Relaxed structures from a DFT study of a Si dangling bond (backed by three Si, a centre of the Pb family) near the interface of SiO2 on Si(110)

They can include metastable forms and reference structures, such as a clean host or a free molecule. Learned potentials proposed many of the starting structures, and made any amorphous part.

A periodic cell (H11O146Si304, net moment 1 μB), relaxed in HSE06:
461
Lattice="10.8886 11.5491 0 -10.8886 11.5491 0 -0.1241 0.8352 31.0585" pbc="T T T"
Si 1.527 4.091 0.547
Si 1.527 15.643 0.548
Si -9.379 11.862 0.643
Si 1.532 11.861 0.629
Si 7.923 13.709 0.65
Si 2.876 6.04 0.691
Si -2.931 6.08 0.653
Si 1.456 7.893 0.688
Si -8.159 9.866 0.736
Si -2.959 13.719 0.651
Si -2.937 17.639 0.652
Si 2.868 17.596 0.693
Si 1.441 19.448 0.694
Si -2.825 9.93 0.817
Si 2.715 9.861 0.791
Si 8.058 9.931 0.82
Si -7.977 13.747 0.792
Si 2.921 13.753 0.787
Si -4.201 8.034 0.87
Si 6.675 8.042 0.875
Si -4.259 11.768 0.851
Si 6.615 11.76 0.855
Si -4.216 15.688 0.873
Si 6.673 15.683 0.872
Si 0.027 4.115 2.442
Si -1.379 13.749 2.449
Si 0.027 15.668 2.442
Si 0.011 0.297 2.51
Si -1.386 2.198 2.451
Si -1.369 6.039 2.46
Si 0.022 11.845 2.499
Si -1.373 17.592 2.46
Si -0.003 7.957 2.558
Si -1.339 9.909 2.62
Si -0.008 19.508 2.564
Si -1.348 21.457 2.627
Si 4.075 6.038 2.712
Si -6.888 9.882 2.716
Si 4.01 9.881 2.727
Si 4.074 17.589 2.711
Si -5.503 7.992 2.789
Si 5.388 7.988 2.8
Si -5.538 11.799 2.782
Si 5.351 11.802 2.792
Si -6.828 13.756 2.808
Si 4.062 13.758 2.808
Si -5.484 15.669 2.805
Si 5.404 15.671 2.804
Si 1.288 4.125 4.478
Si -2.697 6.042 4.466
Si 1.303 7.964 4.534
Si -9.593 11.829 4.516
Si 1.3 11.828 4.51
Si -2.699 13.745 4.46
Si 8.188 13.745 4.464
Si 1.288 15.677 4.478
Si -2.696 17.59 4.469
Si 1.299 19.513 4.54
Si 2.654 6.042 4.564
Si -4.053 7.97 4.606
Si 6.835 7.968 4.617
Si -8.252 9.896 4.594
Si -2.699 9.899 4.558
Si 2.64 9.896 4.603
Si 8.185 9.899 4.565
Si -4.062 11.818 4.585
Si 6.825 11.819 4.595
Si -8.253 13.754 4.627
Si 2.635 13.756 4.626
Si -4.046 15.67 4.613
Si 6.841 15.671 4.614
Si 2.655 17.593 4.564
Si -1.385 2.195 6.425
Si -0.036 4.125 6.428
Si -1.387 6.05 6.43
Si -1.384 13.743 6.422
Si -0.036 15.674 6.428
Si -1.387 17.598 6.434
Si -0.032 0.274 6.461
Si 4.06 6.042 6.463
Si -5.46 7.97 6.494
Si -0.029 7.968 6.472
Si 5.426 7.968 6.501
Si -6.829 9.897 6.477
Si -1.377 9.896 6.491
Si 4.06 9.897 6.487
Si -5.461 11.824 6.482
Si -0.029 11.822 6.455
Si 5.426 11.825 6.488
Si -6.828 13.751 6.496
Si 4.06 13.752 6.496
Si -5.455 15.671 6.496
Si 5.433 15.672 6.496
Si 4.061 17.592 6.462
Si -0.031 19.516 6.477
Si -1.378 21.445 6.495
Si 1.341 4.123 8.352
Si 2.707 6.045 8.385
Si -2.755 6.05 8.357
Si -4.115 7.972 8.42
Si 1.349 7.97 8.387
Si 6.773 7.971 8.425
Si -8.179 9.896 8.406
Si -2.754 9.895 8.398
Si 2.708 9.896 8.412
Si 8.133 9.895 8.401
Si -9.54 11.822 8.377
Si -4.112 11.822 8.402
Si 1.348 11.822 8.376
Si 6.776 11.823 8.406
Si -8.185 13.749 8.406
Si -2.751 13.746 8.352
Si 2.703 13.749 8.407
Si 8.137 13.747 8.354
Si -4.109 15.671 8.412
Si 1.341 15.673 8.352
Si 6.78 15.672 8.412
Si -2.755 17.599 8.359
Si 2.708 17.595 8.385
Si 1.35 19.52 8.389
Si -1.382 2.196 10.27
Si -0.027 4.126 10.272
Si 4.062 6.048 10.311
Si -1.384 6.053 10.272
Si -5.467 7.973 10.348
Si -0.015 7.972 10.31
Si -6.828 9.895 10.338
Si -1.377 9.894 10.304
Si 4.06 9.895 10.343
Si -10.91 11.819 10.297
Si -5.471 11.82 10.321
Si -0.022 11.819 10.295
Si 5.417 11.82 10.325
Si -6.83 13.746 10.325
Si -1.382 13.745 10.269
Si 4.058 13.747 10.326
Si -5.47 15.671 10.327
Si -0.026 15.675 10.272
Si 5.418 15.672 10.327
Si -1.383 17.602 10.273
Si 4.062 17.598 10.311
Si -0.015 19.521 10.312
Si -1.377 21.443 10.306
Si 5.421 7.973 10.351
Si 1.332 4.131 12.198
Si -2.741 6.054 12.196
Si 2.698 6.051 12.223
Si 1.337 7.975 12.249
Si -2.729 9.894 12.229
Si 8.16 9.894 12.23
Si -9.557 11.812 12.228
Si -4.097 11.809 12.227
Si 1.332 11.812 12.228
Si 6.791 11.809 12.229
Si -8.21 13.745 12.226
Si -2.746 13.743 12.19
Si 2.678 13.745 12.227
Si 8.142 13.743 12.191
Si -4.098 15.674 12.232
Si 1.332 15.68 12.198
Si 6.79 15.674 12.232
Si -2.741 17.603 12.197
Si 2.698 17.601 12.223
Si 1.338 19.524 12.249
Si -4.1 7.982 12.27
Si 6.789 7.982 12.272
Si -8.189 9.897 12.264
Si 2.699 9.897 12.268
Si -1.364 2.19 14.086
Si -0.026 4.123 14.117
Si -1.386 6.059 14.11
Si 4.084 6.068 14.125
Si -5.468 11.819 14.138
Si 5.42 11.82 14.14
Si -6.817 13.73 14.113
Si -1.364 13.739 14.086
Si 4.072 13.73 14.114
Si -5.478 15.661 14.139
Si -0.026 15.672 14.117
Si 5.41 15.661 14.14
Si -1.386 17.609 14.111
Si 4.084 17.617 14.124
Si -5.469 7.993 14.201
Si -0.018 7.974 14.181
Si 5.419 7.993 14.203
Si -6.848 9.901 14.213
Si -1.388 9.888 14.163
Si 4.04 9.901 14.216
Si -0.022 11.813 14.154
Si -0.018 19.523 14.182
Si -1.388 21.437 14.163
Si -0.022 23.362 14.154
Si 1.464 4.105 15.942
Si 1.464 15.654 15.942
Si -2.816 6.052 15.971
Si 2.717 6.066 16.02
Si -2.812 9.902 16.041
Si 8.076 9.902 16.042
Si -4.102 11.851 16.044
Si 6.787 11.851 16.045
Si -2.677 13.748 16.014
Si 8.212 13.747 16.013
Si -4.099 15.641 16.036
Si 6.79 15.64 16.037
Si -2.816 17.601 15.972
Si 2.717 17.615 16.02
Si 1.299 7.965 16.147
Si -9.56 11.847 16.089
Si 1.328 11.847 16.089
Si -8.115 13.713 16.052
Si 2.774 13.713 16.052
Si 1.3 19.514 16.147
Si -4.185 7.984 16.186
Si 6.703 7.985 16.188
Si -8.22 9.896 16.161
Si 2.668 9.896 16.163
Si 0.177 4.194 17.841
Si -1.386 5.936 17.788
Si 0.177 15.743 17.84
Si -1.386 17.485 17.788
Si -1.249 2.33 17.908
Si -1.473 9.966 17.943
Si -1.25 13.88 17.91
Si -1.473 21.515 17.944
Si 4.035 5.974 17.956
Si -0.216 7.962 17.991
Si -5.43 11.791 17.986
Si -0.046 11.823 18.02
Si 5.459 11.791 17.986
Si -6.761 13.727 17.99
Si 4.128 13.727 17.991
Si -5.424 15.652 17.989
Si 5.465 15.652 17.989
Si 4.035 17.523 17.956
Si -0.215 19.511 17.99
Si -0.046 23.372 18.02
Si -6.904 9.975 18.147
Si 3.984 9.976 18.149
Si -5.613 7.935 18.153
Si 5.275 7.936 18.155
O -2.297 5.507 19.101
O -2.285 14.309 19.121
O 8.603 14.308 19.118
O -2.296 17.057 19.102
H -7.663 13.738 19.178
H 3.226 13.738 19.179
O 0.996 4.337 19.278
O 3.107 5.91 19.308
O -2.349 10.105 19.338
O 8.54 10.104 19.338
O -4.466 11.695 19.316
O 6.423 11.696 19.316
O 0.996 15.887 19.278
O 3.107 17.459 19.308
O -10.031 11.615 19.38
O 0.857 11.614 19.38
O -4.509 15.672 19.366
O 6.379 15.671 19.368
O -7.763 10.3 19.529
O 3.126 10.302 19.532
O -4.816 7.67 19.588
O 6.07 7.669 19.592
Si -2.926 4.135 19.689
Si -2.927 15.685 19.69
Si 1.903 5.322 20.196
Si -3.458 10.846 20.243
Si 7.431 10.845 20.243
Si 1.903 16.872 20.196
Si 0.285 7.922 20.273
Si -9.128 10.668 20.337
Si 1.76 10.669 20.338
Si 0.284 19.471 20.273
O 1.06 9.27 20.724
O 1.059 20.819 20.724
O 1.047 6.569 20.759
O 1.047 18.118 20.759
H -1.033 7.938 20.932
H -1.034 19.487 20.932
Si -4.781 8.182 21.115
Si 6.106 8.183 21.118
O -4.219 9.696 21.085
O 6.668 9.697 21.085
O -2.59 4.128 21.243
O -2.596 15.681 21.245
O -2.813 11.889 21.293
O 8.078 11.888 21.292
O 2.481 4.508 21.453
O 2.48 16.058 21.453
O -8.956 11.461 21.723
O 1.928 11.463 21.724
O -6.258 8.226 21.791
O 4.631 8.226 21.796
O -3.91 7.204 22.088
O -3.91 18.756 22.09
O -5.958 15.507 22.346
O 4.93 15.507 22.343
O -7.827 13.646 22.356
O 3.06 13.647 22.356
Si -7.553 15.228 22.514
Si 3.335 15.229 22.513
Si -2.171 4.595 22.708
Si -2.173 16.146 22.71
O -1.711 6.153 22.791
Si -3.198 12.373 22.786
Si 7.691 12.373 22.784
O -4.289 13.553 22.787
O 6.599 13.554 22.783
O -1.712 17.704 22.794
Si -8.831 12.522 22.932
Si 2.056 12.523 22.933
O -0.944 3.707 23.239
O -0.946 15.258 23.237
Si -2.793 7.261 23.278
Si -2.792 18.814 23.28
O 0.685 1.679 23.419
Si -6.441 8.34 23.395
Si 4.45 8.341 23.4
O -2.472 8.852 23.445
O 0.684 13.23 23.425
Si -4.82 14.956 23.37
Si 6.069 14.956 23.366
O -2.472 20.405 23.446
O -3.541 4.379 23.563
O -3.878 11.15 23.557
O 7.008 11.152 23.556
O -1.872 12.815 23.565
O 9.016 12.815 23.565
O -3.542 15.928 23.568
O -7.671 9.294 23.764
O 3.218 9.293 23.768
Si -0.697 2.282 23.966
O 2.927 4.044 24.046
O 4.107 6.874 24.009
O -5.061 8.909 24.037
O 5.829 8.911 24.043
Si -0.699 13.834 23.967
O 2.929 15.594 24.046
O 4.101 18.422 24.001
Si -3.657 9.703 24.191
Si 7.232 9.707 24.193
O -8.22 11.778 24.237
O 2.668 11.779 24.237
H 0.393 9.189 24.616
O 0.796 10.056 24.623
H 0.39 20.739 24.629
O 0.797 21.605 24.625
O -3.053 6.836 24.84
Si -8.497 10.269 24.756
Si 2.391 10.27 24.757
O -5.555 14.82 24.816
O 5.337 14.822 24.813
O -3.051 18.392 24.843
Si -7.001 15.343 25.334
Si 3.892 15.345 25.333
Si 3.596 6.696 25.538
Si 3.6 18.247 25.534
O -0.779 2.53 25.572
O 1.993 6.947 25.639
O -0.786 14.086 25.573
O 1.998 18.505 25.648
O -3.282 9.925 25.744
O 7.608 9.933 25.745
O -0.604 7.144 25.939
O -0.6 18.704 25.94
O -1.825 4.873 26.136
O 3.995 5.227 26.085
Si -2.084 6.466 26.087
O -1.821 16.435 26.14
O 3.998 16.78 26.082
Si -2.08 18.027 26.089
O -8.003 10.03 26.285
O 2.882 10.035 26.287
H -4.198 12.256 26.279
H 6.677 12.257 26.28
O -7.632 14.229 26.301
O 3.264 14.232 26.303
O -6.526 7.839 26.371
O 4.347 7.836 26.387
Si 0.806 7.026 26.73
Si 0.808 18.584 26.735
Si -1.422 3.434 26.75
Si -4.099 10.885 26.777
Si 6.784 10.887 26.778
Si -1.425 14.992 26.751
O -5.559 10.263 26.968
O 5.328 10.255 26.967
Si -6.804 9.274 27.065
Si 4.076 9.276 27.072
O -2.766 7.021 27.438
O 8.141 14.345 27.439
O -2.754 14.363 27.439
O -2.763 18.588 27.439
O -9.5 12.843 27.604
O 1.386 12.853 27.593
O 0.891 5.756 27.693
O 1.021 8.296 27.688
Si -8.228 13.823 27.734
Si 2.66 13.829 27.731
O 0.889 17.312 27.697
O 1.018 19.853 27.696
O -0.396 3.585 27.994
O -0.397 15.138 27.994
O -3.378 10.864 28.22
O 7.503 10.871 28.223
O -1 12.017 28.38
O 9.884 12.018 28.381
O 2.188 3.623 28.499
O -1.179 9.42 28.53
O 2.188 15.178 28.496
O -1.189 20.97 28.531
Si 0.809 4.454 28.615
O -7.019 8.897 28.627
O 3.858 8.914 28.637
O -7.128 13.039 28.625
O 3.751 13.038 28.628
Si 0.808 16.007 28.615
O -3.532 4.943 28.727
O -3.535 16.516 28.727
Si -3.484 6.539 28.796
Si -10.329 12.111 28.777
Si 0.567 12.109 28.766
Si -3.437 14.921 28.798
Si 7.459 14.898 28.8
Si -3.481 18.112 28.799
O -4.989 7.133 28.877
O 5.91 7.173 28.89
Si 0.385 9.176 28.864
O 1.142 10.604 28.919
Si -1.94 10.799 28.899
Si 8.942 10.802 28.901
O -4.951 14.394 28.887
O 5.95 14.357 28.895
Si 0.373 20.724 28.874
O 1.129 22.153 28.946
Si -6.132 7.992 29.64
Si 4.748 8.011 29.649
Si -6.081 13.607 29.713
Si 4.802 13.595 29.718
O -2.607 6.968 30.102
O -2.584 14.493 30.119
O 8.313 14.478 30.124
O -2.601 18.531 30.106
O 0.576 4.849 30.165
O -10.196 12.865 30.204
O 0.707 12.854 30.197
O 0.575 16.397 30.166
O 0.514 8.512 30.327
O 0.496 20.05 30.334
O 3.755 7 30.436
O 3.752 18.554 30.441
O -2.056 10.88 30.5
O 8.826 10.883 30.503
O -5.363 12.445 30.572
O 5.488 12.423 30.593
O -5.375 8.985 30.66
O 5.477 9.01 30.685
H -7.342 10.704 30.653
O -6.892 14.575 30.721
O 4.005 14.587 30.715
H -5.306 16.573 30.806
H 5.584 16.576 30.805

A periodic cell (H11O146Si304, charge -1), relaxed in HSE06:
461
Lattice="10.8886 11.5491 0 -10.8886 11.5491 0 -0.1241 0.8352 31.0585" pbc="T T T"
Si 1.538 4.127 0.549
Si 2.96 9.861 0.496
Si 1.583 11.741 0.644
Si -9.373 11.87 0.649
Si 1.541 15.61 0.558
Si -2.924 6.087 0.666
Si 2.858 6.099 0.706
Si 1.515 8.021 0.7
Si -8.159 9.866 0.744
Si -2.952 13.714 0.666
Si 7.927 13.71 0.664
Si -2.931 17.638 0.665
Si 2.87 17.578 0.698
Si 1.45 19.439 0.7
Si -2.822 9.93 0.835
Si 8.061 9.932 0.83
Si 2.901 13.694 0.799
Si -7.979 13.766 0.792
Si -4.2 8.037 0.882
Si 6.684 8.041 0.881
Si -4.257 11.767 0.863
Si 6.622 11.764 0.86
Si -4.208 15.685 0.88
Si 6.68 15.687 0.879
Si 0.033 4.128 2.442
Si 0.033 15.657 2.446
Si 0.014 0.301 2.514
Si -1.375 2.209 2.455
Si -1.356 6.058 2.466
Si 0.019 7.968 2.538
Si 0.04 11.836 2.48
Si -1.368 13.732 2.458
Si -1.362 17.582 2.463
Si -1.33 9.909 2.634
Si 3.918 9.883 2.634
Si -0.005 19.505 2.567
Si -1.34 21.458 2.632
Si 4.077 6.05 2.712
Si -6.887 9.883 2.723
Si 4.077 17.585 2.715
Si -5.506 7.991 2.797
Si 5.352 8.027 2.783
Si -5.542 11.803 2.789
Si 5.318 11.766 2.776
Si 4.064 13.747 2.805
Si -6.827 13.762 2.808
Si -5.486 15.679 2.807
Si 5.403 15.664 2.807
Si 1.292 4.136 4.478
Si -2.695 6.041 4.464
Si 1.3 7.977 4.531
Si -9.59 11.833 4.518
Si 1.297 11.818 4.505
Si -2.698 13.747 4.459
Si 8.182 13.741 4.458
Si 1.293 15.668 4.48
Si -2.703 17.596 4.462
Si 1.302 19.51 4.541
Si 2.655 6.055 4.563
Si -4.051 7.971 4.611
Si 6.821 7.973 4.59
Si -8.253 9.896 4.598
Si -2.7 9.9 4.559
Si 2.654 9.896 4.58
Si 8.179 9.899 4.561
Si -4.062 11.82 4.59
Si 6.812 11.816 4.569
Si 2.637 13.745 4.623
Si -8.253 13.761 4.626
Si -4.046 15.671 4.613
Si 6.843 15.672 4.613
Si 2.654 17.588 4.565
Si -1.388 2.196 6.42
Si -0.039 4.127 6.424
Si -1.387 6.053 6.43
Si -1.384 13.741 6.422
Si -0.039 15.674 6.425
Si -1.391 17.599 6.427
Si -0.034 0.274 6.459
Si 4.059 6.048 6.46
Si -5.461 7.968 6.495
Si -0.028 7.969 6.469
Si 5.427 7.973 6.489
Si -6.828 9.898 6.478
Si -1.377 9.897 6.493
Si 4.056 9.898 6.474
Si -5.462 11.827 6.483
Si -0.027 11.822 6.451
Si 5.426 11.821 6.477
Si 4.059 13.747 6.493
Si -6.827 13.755 6.495
Si -5.457 15.677 6.494
Si 5.432 15.667 6.494
Si 4.062 17.59 6.462
Si -0.034 19.516 6.475
Si -1.381 21.445 6.49
Si 1.339 4.126 8.349
Si 1.34 15.671 8.349
Si -2.755 6.05 8.356
Si 2.706 6.048 8.383
Si -4.115 7.973 8.421
Si 1.349 7.973 8.385
Si 6.772 7.973 8.416
Si -8.181 9.896 8.406
Si -2.755 9.896 8.398
Si 2.712 9.896 8.406
Si 8.132 9.896 8.397
Si -9.541 11.823 8.375
Si -4.112 11.823 8.403
Si 1.347 11.82 8.373
Si 6.775 11.822 8.398
Si -2.751 13.747 8.35
Si 2.703 13.747 8.403
Si 8.136 13.746 8.35
Si -8.186 13.751 8.404
Si -4.109 15.672 8.409
Si 6.779 15.672 8.409
Si -2.755 17.6 8.356
Si 2.706 17.593 8.383
Si 1.349 19.519 8.386
Si -1.382 2.197 10.267
Si -0.027 4.127 10.27
Si 4.061 6.05 10.309
Si -1.384 6.055 10.271
Si -5.468 7.973 10.347
Si -0.015 7.973 10.309
Si 5.421 7.974 10.345
Si -6.829 9.896 10.338
Si -1.378 9.894 10.304
Si 4.058 9.896 10.34
Si -10.911 11.819 10.295
Si -5.472 11.821 10.321
Si -0.021 11.819 10.293
Si 5.417 11.82 10.319
Si -6.832 13.748 10.323
Si -1.382 13.744 10.268
Si 4.057 13.746 10.323
Si -5.471 15.673 10.325
Si -0.027 15.675 10.27
Si 5.418 15.671 10.325
Si -1.384 17.602 10.27
Si 4.061 17.598 10.309
Si -0.015 19.521 10.31
Si -1.378 21.443 10.303
Si 1.331 4.132 12.197
Si -2.742 6.054 12.195
Si 2.698 6.053 12.221
Si 1.337 7.976 12.247
Si -2.729 9.895 12.228
Si 8.16 9.895 12.227
Si -9.557 11.813 12.227
Si -4.098 11.81 12.226
Si 1.331 11.812 12.226
Si 6.79 11.81 12.224
Si -8.211 13.746 12.225
Si -2.746 13.743 12.188
Si 2.679 13.744 12.225
Si 8.142 13.743 12.188
Si -4.099 15.675 12.23
Si 1.331 15.679 12.196
Si 6.79 15.675 12.23
Si -2.742 17.603 12.194
Si 2.698 17.6 12.221
Si 1.337 19.524 12.247
Si -4.101 7.983 12.27
Si 6.788 7.982 12.267
Si -8.189 9.897 12.264
Si 2.7 9.897 12.266
Si -1.365 2.191 14.084
Si -0.026 4.124 14.116
Si -1.387 6.06 14.11
Si 4.083 6.069 14.124
Si -5.469 11.82 14.138
Si 5.42 11.819 14.137
Si -6.818 13.731 14.112
Si -1.365 13.739 14.085
Si 4.071 13.73 14.112
Si -5.479 15.662 14.137
Si -0.026 15.672 14.114
Si 5.41 15.661 14.138
Si -1.387 17.609 14.109
Si 4.084 17.617 14.123
Si -5.47 7.993 14.201
Si -0.018 7.974 14.181
Si 5.419 7.993 14.2
Si -6.849 9.901 14.213
Si -1.388 9.888 14.162
Si 4.04 9.901 14.214
Si -0.022 11.813 14.152
Si -0.018 19.523 14.18
Si -1.389 21.437 14.161
Si -0.022 23.362 14.153
Si 1.463 4.105 15.941
Si 1.464 15.653 15.94
Si -2.816 6.052 15.972
Si 2.717 6.066 16.02
Si -2.813 9.902 16.042
Si 8.076 9.902 16.041
Si -4.102 11.851 16.044
Si 6.787 11.852 16.043
Si -2.678 13.747 16.012
Si 8.212 13.748 16.012
Si -4.099 15.64 16.034
Si 6.789 15.64 16.036
Si -2.817 17.601 15.971
Si 2.717 17.615 16.018
Si 1.299 7.965 16.146
Si -9.56 11.847 16.089
Si 1.329 11.847 16.087
Si -8.115 13.713 16.051
Si 2.774 13.713 16.051
Si 1.299 19.514 16.146
Si -4.186 7.985 16.187
Si 6.702 7.985 16.185
Si -8.22 9.896 16.162
Si 2.669 9.896 16.163
Si 0.177 4.194 17.84
Si -1.387 5.936 17.788
Si 0.176 15.742 17.837
Si -1.388 17.485 17.787
Si -1.25 2.331 17.907
Si -1.473 9.967 17.943
Si -1.251 13.879 17.907
Si -1.472 21.516 17.942
Si 4.035 5.974 17.956
Si -0.216 7.962 17.991
Si -5.43 11.791 17.986
Si -0.046 11.823 18.017
Si 5.46 11.791 17.985
Si -6.76 13.728 17.989
Si 4.129 13.727 17.989
Si -5.424 15.652 17.987
Si 5.465 15.652 17.988
Si 4.035 17.523 17.954
Si -0.216 19.511 17.99
Si -0.045 23.372 18.019
Si -6.905 9.976 18.15
Si 3.985 9.976 18.149
Si -5.613 7.936 18.156
Si 5.277 7.935 18.154
O -2.295 5.507 19.104
O -2.284 14.308 19.121
O 8.603 14.308 19.119
O -2.295 17.055 19.102
H -7.661 13.739 19.179
H 3.228 13.737 19.179
O 0.996 4.337 19.278
O 3.108 5.907 19.31
O -2.347 10.107 19.339
O 8.543 10.106 19.339
O -4.466 11.695 19.317
O 6.425 11.696 19.316
O 0.994 15.886 19.275
O 3.104 17.46 19.305
O -10.033 11.615 19.381
O 0.858 11.614 19.377
O -4.509 15.671 19.365
O 6.38 15.671 19.367
O -7.763 10.305 19.532
O 3.128 10.304 19.531
O -4.82 7.667 19.593
O 6.076 7.668 19.588
Si -2.926 4.134 19.69
Si -2.926 15.684 19.69
Si 1.903 5.322 20.197
Si -3.458 10.845 20.244
Si 7.432 10.845 20.243
Si 1.901 16.871 20.193
Si 0.284 7.922 20.273
Si -9.13 10.669 20.339
Si 1.76 10.67 20.336
Si 0.282 19.47 20.272
O 1.06 9.271 20.72
O 1.059 20.817 20.721
O 1.048 6.569 20.757
O 1.044 18.116 20.756
H -1.032 7.94 20.935
H -1.035 19.489 20.933
Si -4.783 8.181 21.12
Si 6.11 8.18 21.115
O -4.218 9.695 21.084
O 6.671 9.694 21.082
O -2.593 4.125 21.244
O -2.597 15.677 21.245
O -2.813 11.889 21.294
O 8.077 11.888 21.294
O 2.48 16.055 21.447
O 2.478 4.508 21.455
O -8.967 11.46 21.727
O 1.926 11.466 21.72
O -6.259 8.229 21.795
O 4.633 8.222 21.787
O -3.912 7.204 22.092
O -3.906 18.752 22.087
O -5.963 15.501 22.345
O 4.929 15.504 22.338
O -7.836 13.644 22.354
O 3.058 13.647 22.358
Si -7.558 15.225 22.516
Si 3.334 15.229 22.511
Si -2.175 4.593 22.711
Si -2.176 16.142 22.711
O -1.714 6.151 22.79
Si -3.199 12.371 22.789
Si 7.688 12.371 22.787
O -4.291 13.551 22.789
O 6.598 13.552 22.785
O -1.712 17.699 22.791
Si -8.838 12.521 22.937
Si 2.054 12.522 22.934
O -0.95 3.705 23.243
O -0.95 15.252 23.238
Si -2.793 7.26 23.283
Si -2.79 18.81 23.28
O 0.679 1.678 23.428
Si -6.442 8.342 23.401
Si 4.447 8.337 23.392
O -2.474 8.851 23.444
O 0.681 13.229 23.422
Si -4.825 14.953 23.371
Si 6.064 14.954 23.366
O -2.471 20.402 23.441
O -3.547 4.378 23.563
O -3.881 11.147 23.556
O 7.005 11.147 23.552
O -1.874 12.811 23.569
O 9.012 12.812 23.57
O -3.547 15.927 23.565
O -7.67 9.3 23.768
O 3.221 9.296 23.755
Si -0.703 2.282 23.977
O 2.923 4.038 24.048
O 4.096 6.868 23.992
O -5.06 8.906 24.041
O 5.831 8.902 24.03
Si -0.7 13.831 23.973
O 2.926 15.603 24.04
O 4.095 18.424 24.003
Si -3.657 9.702 24.195
Si 7.231 9.702 24.19
O -8.223 11.78 24.24
O 2.665 11.774 24.233
O 0.796 10.053 24.61
O 0.799 21.607 24.636
H 0.379 9.197 24.697
H 0.388 20.745 24.691
O -3.047 6.835 24.844
Si -8.495 10.271 24.766
Si 2.39 10.263 24.754
O -5.559 14.817 24.815
O 5.328 14.819 24.81
O -3.046 18.388 24.843
Si -7.004 15.342 25.338
Si 3.883 15.346 25.332
Si 3.6 6.699 25.53
Si 3.597 18.248 25.538
O -0.788 2.533 25.581
O 1.999 6.958 25.643
O -0.783 14.084 25.576
O -3.276 9.926 25.744
O 7.609 9.927 25.74
O 1.996 18.503 25.654
O -0.597 7.147 25.936
O -0.6 18.698 25.947
O -1.82 4.878 26.148
O 3.995 5.23 26.077
Si -2.077 6.472 26.096
O -1.823 16.427 26.139
O 3.998 16.78 26.079
Si -2.081 18.02 26.096
O -7.995 10.032 26.292
O 2.883 10.018 26.279
H -4.194 12.251 26.284
H 6.699 12.258 26.276
O -7.634 14.231 26.308
O 3.242 14.236 26.291
O -6.526 7.839 26.371
O 4.371 7.842 26.351
Si 0.81 7.021 26.737
Si 0.808 18.582 26.746
Si -1.427 3.436 26.766
Si -4.09 10.882 26.786
Si 6.79 10.887 26.776
Si -1.42 14.988 26.76
O 5.327 10.268 26.945
O -5.55 10.257 26.97
Si -6.797 9.271 27.073
Si 4.088 9.271 27.061
O -2.76 7.039 27.441
O -2.744 14.349 27.447
O 8.133 14.351 27.447
O -2.767 18.58 27.442
O -9.495 12.838 27.61
O 1.382 12.869 27.608
O 0.895 5.729 27.668
O 1.016 8.273 27.712
Si -8.225 13.821 27.743
Si 2.663 13.833 27.735
O 0.891 17.316 27.71
O 1.018 19.858 27.696
O -0.397 3.576 28.008
O -0.389 15.142 27.996
O -3.369 10.86 28.224
O 7.509 10.862 28.217
O -0.997 12.02 28.395
O 9.887 12.014 28.385
O 2.188 3.616 28.509
O -1.175 9.416 28.545
O 2.201 15.188 28.497
O -1.185 20.968 28.538
Si 0.809 4.45 28.622
O -7.012 8.892 28.632
O 3.881 8.887 28.615
O -7.118 13.041 28.628
O 3.779 13.05 28.601
Si 0.816 16.006 28.627
O -3.486 4.961 28.737
O -3.495 16.5 28.735
Si -3.469 6.556 28.807
Si -10.327 12.109 28.785
Si 0.575 12.108 28.783
Si -3.422 14.906 28.811
Si 7.453 14.913 28.81
Si -3.486 18.097 28.803
O -4.982 7.132 28.881
Si 0.393 9.175 28.884
O 1.149 10.601 28.866
Si -1.931 10.798 28.913
Si 8.942 10.799 28.908
O -4.944 14.395 28.892
O 5.925 14.429 28.884
O -5.002 18.659 28.866
Si 0.376 20.723 28.882
O 1.132 22.152 28.952
Si -6.127 7.986 29.65
Si 4.765 7.997 29.643
Si -6.075 13.612 29.721
Si 4.814 13.604 29.709
O -2.602 6.995 30.113
O -2.578 14.471 30.132
O 8.296 14.469 30.129
O -2.618 18.541 30.109
O 0.583 4.865 30.164
O 0.715 12.824 30.222
O -10.193 12.865 30.209
O 0.581 16.391 30.176
O 0.504 20.046 30.337
O 0.532 8.549 30.356
O 3.754 18.547 30.444
O 3.767 7.024 30.464
O -2.066 10.879 30.511
O 8.827 10.883 30.507
O 5.583 12.454 30.537
O 5.578 8.983 30.621
O -5.361 12.449 30.581
O -5.374 8.98 30.669
H -7.339 10.705 30.663
O 3.998 14.549 30.732
O -6.891 14.582 30.721
H -5.294 16.574 30.809
H 5.592 16.569 30.809
